Relaxed structures: Hg0.25Mg0.75S0.875Te0.125/AlP0.375Sb0.625 on InP(110)

Each layer is strained to the substrate's lattice, and an alloy is one quasirandom cell.

A superlattice of the two layers (Al32Hg8Mg24P12S28Sb20Te4), relaxed in r2SCAN:
128
Lattice="8.3226 0 0 0 11.77 0 0 0 32.8668" pbc="T T T"
Hg 0.01 0.103 0.843
Hg 0.022 5.809 0.838
S 6.21 4.194 0.899
S 2.142 10.185 0.888
S 2.11 4.173 1.017
Hg 4.114 5.952 0.982
S 6.167 10.18 1.064
Mg 4.14 11.619 1.065
Mg 6.242 2.534 2.751
Mg 2.22 8.866 3.001
S 4.129 1.25 3.072
Mg 2.086 2.719 3.052
Mg 6.07 8.8 3.135
S 0.032 1.316 3.159
Te 0.019 7.304 3.185
S 4.11 7.358 3.205
Te 6.201 4.318 4.853
S 2.121 4.187 5.105
Mg 3.942 5.854 5.12
S 2.101 10.206 5.066
S 6.211 10.227 5.131
Mg 0.005 11.548 5.076
Mg 4.146 11.601 5.107
Mg 0.2 5.674 5.351
Hg 6.209 2.574 6.951
S 0.096 1.235 7.056
S 4.034 1.2 7.119
Mg 2.094 2.702 7.084
S 0.021 7.305 7.138
S 4.128 7.3 7.087
Mg 2.075 8.695 7.056
Mg 6.237 8.651 7.064
S 2.107 4.07 9.126
S 6.204 4.087 9.084
Hg 4.165 5.674 9.115
S 2.194 10.119 9.054
S 6.135 10.135 9.06
Mg 4.14 11.591 9.109
Hg 8.301 5.568 9.151
Hg 0.021 11.506 9.155
Mg 6.231 2.479 10.928
Mg 6.052 8.836 11.119
Mg 2.267 8.87 11.117
S 4.127 1.194 11.161
Mg 2.101 2.672 11.16
S 4.134 7.31 11.189
S 0.036 1.263 11.251
Te 0.023 7.34 11.262
Te 6.196 4.237 12.998
Mg 3.965 5.797 13.105
S 2.128 4.169 13.162
S 2.114 10.213 13.17
S 6.214 10.197 13.16
Mg 0.004 11.559 13.244
Mg 4.165 11.614 13.26
Mg 0.184 5.602 13.359
Mg 6.236 8.616 15.082
Mg 2.088 8.727 15.134
S 0.123 1.329 15.222
Mg 2.099 2.839 15.245
S 0.074 7.2 15.243
S 4.088 7.197 15.165
S 4.052 1.329 15.25
Hg 6.241 2.831 15.406
Al 3.953 5.894 17.111
Sb 6.25 10.51 17.129
P 2.083 4.434 17.246
Al 0.216 5.9 17.168
Al 0.024 0.31 17.298
Al 4.145 0.295 17.316
Sb 2.08 10.473 17.29
Sb 6.245 4.574 17.427
Sb 4.103 7.436 19.242
Al 6.244 8.948 19.226
P 0.048 1.725 19.273
P 4.119 1.721 19.281
Al 2.085 3.122 19.31
Sb 0.064 7.443 19.281
Al 6.243 2.95 19.513
Al 2.087 9.106 19.508
Al 0.157 0.219 21.16
Al 4.011 0.22 21.17
P 2.085 4.488 21.331
Al 0.006 5.758 21.3
Al 4.16 5.764 21.283
Sb 6.244 10.535 21.309
P 6.243 4.484 21.355
P 2.085 10.575 21.354
Al 6.243 3.187 23.323
Al 2.084 9.159 23.294
Sb 0.049 1.685 23.376
Sb 4.119 1.68 23.39
Al 2.087 3.318 23.444
Sb 0.058 7.443 23.359
Sb 4.109 7.441 23.356
Al 6.244 8.993 23.461
Al 0.192 5.911 25.511
Al 3.978 5.914 25.518
P 2.085 4.468 25.583
Sb 6.246 4.513 25.613
Sb 2.083 10.524 25.616
Sb 6.245 10.536 25.628
Al 0.012 0.372 25.677
Al 4.154 0.37 25.695
P 0.048 1.737 27.643
Sb 0.076 7.414 27.638
P 4.118 1.74 27.658
Al 2.085 3.109 27.65
Sb 4.098 7.425 27.651
Al 6.252 8.892 27.681
Al 6.242 2.975 27.805
Al 2.083 9.089 27.847
Al 0.157 0.195 29.473
Al 4.016 0.243 29.522
P 2.085 4.47 29.706
P 6.241 4.473 29.715
Al 4.16 5.742 29.656
Al 0.004 5.756 29.658
Sb 6.24 10.546 29.725
P 2.094 10.569 29.712
Sb 0.021 1.735 31.594
Sb 0.017 7.522 31.629
Al 6.172 3.188 31.725
Sb 4.151 7.494 31.651
Al 2.094 9.151 31.694
Sb 4.146 1.565 31.775
Al 2.154 3.218 31.794
Al 6.235 9.057 31.934
